Relaxed structures: Ir(111) on Hf-ended SrHfO3(101) (orthorhombic perovskite structure)

The metal film is strained to fit the substrate, and the learned potential PET-MAD placed it. DFT then relaxed the substrate's upper half and the film's two nearest planes, with the rest of the film rigid.

The substrate's slab alone (24 Hf, 72 O and 24 Sr atoms), relaxed in r2SCAN+rVV10:
120
Lattice="0 -8.1393 0 16.3127 0 0 0 0 30.4191" pbc="T T F"
O 6.045 -7.808 5.519
O 14.201 -7.808 5.519
O 6.045 -4.402 5.519
O 14.201 -4.402 5.519
O 2.281 -3.724 5.5
O 10.437 -3.724 5.5
O 2.281 -0.348 5.5
O 10.438 -0.348 5.5
Sr 0.369 -2.035 5.574
Sr 4.061 -2.036 5.59
Sr 8.526 -2.035 5.574
Sr 12.217 -2.036 5.59
Sr 4.154 -6.105 5.717
Sr 7.92 -6.105 5.688
Sr 12.31 -6.105 5.717
Sr 16.077 -6.105 5.688
O 1.788 -6.105 7.154
O 9.945 -6.105 7.154
O 0.062 -3.698 7.348
O 8.219 -3.698 7.348
O 0.062 -0.373 7.348
O 8.219 -0.373 7.348
O 5.749 -2.035 7.35
O 13.905 -2.035 7.35
Hf 2.1 -8.119 7.498
Hf 10.256 -8.119 7.498
Hf 2.1 -4.091 7.498
Hf 6.171 -4.058 7.513
Hf 10.256 -4.091 7.498
Hf 14.327 -4.058 7.513
Hf 6.171 -0.013 7.513
Hf 14.327 -0.013 7.513
O 4.136 -7.763 7.739
O 12.293 -7.763 7.739
O 4.136 -4.447 7.738
O 12.293 -4.447 7.738
O 6.572 -6.105 7.79
O 14.728 -6.105 7.79
O 2.399 -2.035 7.832
O 10.555 -2.035 7.832
Sr 0.141 -2.035 9.475
Sr 4.247 -2.035 9.549
Sr 8.297 -2.035 9.475
Sr 12.403 -2.035 9.549
O 1.866 -7.838 9.585
O 10.022 -7.838 9.585
O 1.866 -4.372 9.585
O 10.022 -4.372 9.585
O 6.409 -3.755 9.592
O 14.565 -3.755 9.592
O 6.409 -0.316 9.592
O 14.565 -0.316 9.592
Sr 4.013 -6.105 9.701
Sr 8.139 -6.105 9.743
Sr 12.169 -6.105 9.701
Sr 16.295 -6.105 9.743
O 5.948 -6.104 11.267
O 14.104 -6.104 11.267
O 4.13 -3.784 11.391
O 12.287 -3.784 11.391
O 1.767 -2.034 11.365
O 9.923 -2.034 11.365
O 4.131 -0.284 11.391
O 12.287 -0.284 11.391
Hf 2.082 -4.062 11.611
Hf 6.18 -4.064 11.605
Hf 10.239 -4.062 11.611
Hf 14.337 -4.064 11.605
Hf 2.082 -0.007 11.611
Hf 6.18 -0.004 11.605
Hf 10.239 -0.007 11.611
Hf 14.337 -0.004 11.605
O 0.053 -7.83 11.862
O 8.209 -7.83 11.862
O 2.426 -6.104 11.901
O 10.583 -6.104 11.901
O 0.053 -4.377 11.862
O 8.209 -4.377 11.862
O 6.386 -2.034 12.01
O 14.542 -2.034 12.01
O 5.926 -7.823 13.66
O 14.083 -7.823 13.66
O 5.925 -4.379 13.66
O 14.081 -4.379 13.66
O 2.293 -3.724 13.673
O 10.45 -3.724 13.673
Sr 4.247 -2.034 13.676
Sr 12.404 -2.034 13.676
O 2.293 -0.345 13.673
O 10.449 -0.345 13.673
Sr 0.014 -6.103 13.838
Sr 8.171 -6.103 13.838
Sr 0.102 -2.034 13.752
Sr 8.259 -2.034 13.752
Sr 4.054 -6.103 13.876
Sr 12.21 -6.103 13.876
O 2.03 -6.103 15.45
O 10.187 -6.103 15.45
O 0.045 -4.026 15.395
O 8.202 -4.026 15.395
O 6.149 -2.033 15.4
O 14.306 -2.033 15.4
O 0.045 -0.04 15.395
O 8.202 -0.04 15.395
Hf 6.145 -8.102 15.587
Hf 14.302 -8.102 15.587
Hf 6.145 -4.102 15.588
Hf 14.302 -4.102 15.588
Hf 2.103 -4.004 15.608
Hf 10.259 -4.004 15.608
Hf 2.103 -0.063 15.608
Hf 10.259 -0.063 15.608
O 4.123 -8.089 15.781
O 12.279 -8.089 15.781
O 4.123 -4.116 15.782
O 12.279 -4.116 15.782
O 6.286 -6.102 15.916
O 14.442 -6.102 15.916
O 2.033 -2.033 16.039
O 10.19 -2.033 16.039

The strained film alone (84 Ir atoms), relaxed in r2SCAN+rVV10:
84
Lattice="0 -8.1393 0 16.3127 0 0 0 0 30.4191" pbc="T T F"
Ir 4.704 -7.773 18.247
Ir 9.365 -7.385 18.247
Ir 14.026 -6.997 18.247
Ir 2.374 -6.61 18.247
Ir 7.035 -6.222 18.247
Ir 11.695 -5.835 18.247
Ir 0.043 -5.447 18.247
Ir 4.704 -5.06 18.247
Ir 9.365 -4.672 18.247
Ir 14.026 -4.284 18.247
Ir 2.374 -3.897 18.247
Ir 7.035 -3.509 18.247
Ir 11.695 -3.122 18.247
Ir 0.043 -2.734 18.247
Ir 4.704 -2.347 18.247
Ir 9.365 -1.959 18.247
Ir 14.026 -1.571 18.247
Ir 2.374 -1.184 18.247
Ir 7.035 -0.796 18.247
Ir 11.695 -0.409 18.247
Ir 0.043 -0.021 18.247
Ir 3.152 -7.941 20.426
Ir 7.813 -7.554 20.426
Ir 12.473 -7.166 20.426
Ir 0.822 -6.779 20.426
Ir 5.482 -6.391 20.426
Ir 10.143 -6.003 20.426
Ir 14.804 -5.616 20.426
Ir 3.152 -5.228 20.426
Ir 7.813 -4.841 20.426
Ir 12.473 -4.453 20.426
Ir 0.822 -4.066 20.426
Ir 5.482 -3.678 20.426
Ir 10.143 -3.29 20.426
Ir 14.804 -2.903 20.426
Ir 3.152 -2.515 20.426
Ir 7.813 -2.128 20.426
Ir 12.473 -1.74 20.426
Ir 0.822 -1.352 20.426
Ir 5.482 -0.965 20.426
Ir 10.143 -0.577 20.426
Ir 14.804 -0.19 20.426
Ir 1.598 -8.11 22.601
Ir 6.259 -7.722 22.601
Ir 10.92 -7.334 22.601
Ir 15.58 -6.947 22.601
Ir 3.928 -6.559 22.601
Ir 8.589 -6.171 22.601
Ir 13.25 -5.784 22.601
Ir 1.598 -5.396 22.601
Ir 6.259 -5.009 22.601
Ir 10.92 -4.621 22.601
Ir 15.58 -4.234 22.601
Ir 3.928 -3.846 22.601
Ir 8.589 -3.458 22.601
Ir 13.25 -3.071 22.601
Ir 1.598 -2.683 22.601
Ir 6.259 -2.296 22.601
Ir 10.92 -1.908 22.601
Ir 15.58 -1.521 22.601
Ir 3.928 -1.133 22.601
Ir 8.589 -0.745 22.601
Ir 13.25 -0.358 22.601
Ir 4.705 -7.851 24.814
Ir 9.366 -7.463 24.814
Ir 14.027 -7.076 24.814
Ir 2.375 -6.688 24.814
Ir 7.036 -6.301 24.814
Ir 11.696 -5.913 24.814
Ir 0.045 -5.526 24.814
Ir 4.705 -5.138 24.814
Ir 9.366 -4.75 24.814
Ir 14.027 -4.363 24.814
Ir 2.375 -3.975 24.814
Ir 7.036 -3.588 24.814
Ir 11.696 -3.2 24.814
Ir 0.045 -2.812 24.814
Ir 4.705 -2.425 24.814
Ir 9.366 -2.037 24.814
Ir 14.027 -1.65 24.814
Ir 2.375 -1.262 24.814
Ir 7.036 -0.875 24.814
Ir 11.696 -0.487 24.814
Ir 0.045 -0.099 24.814
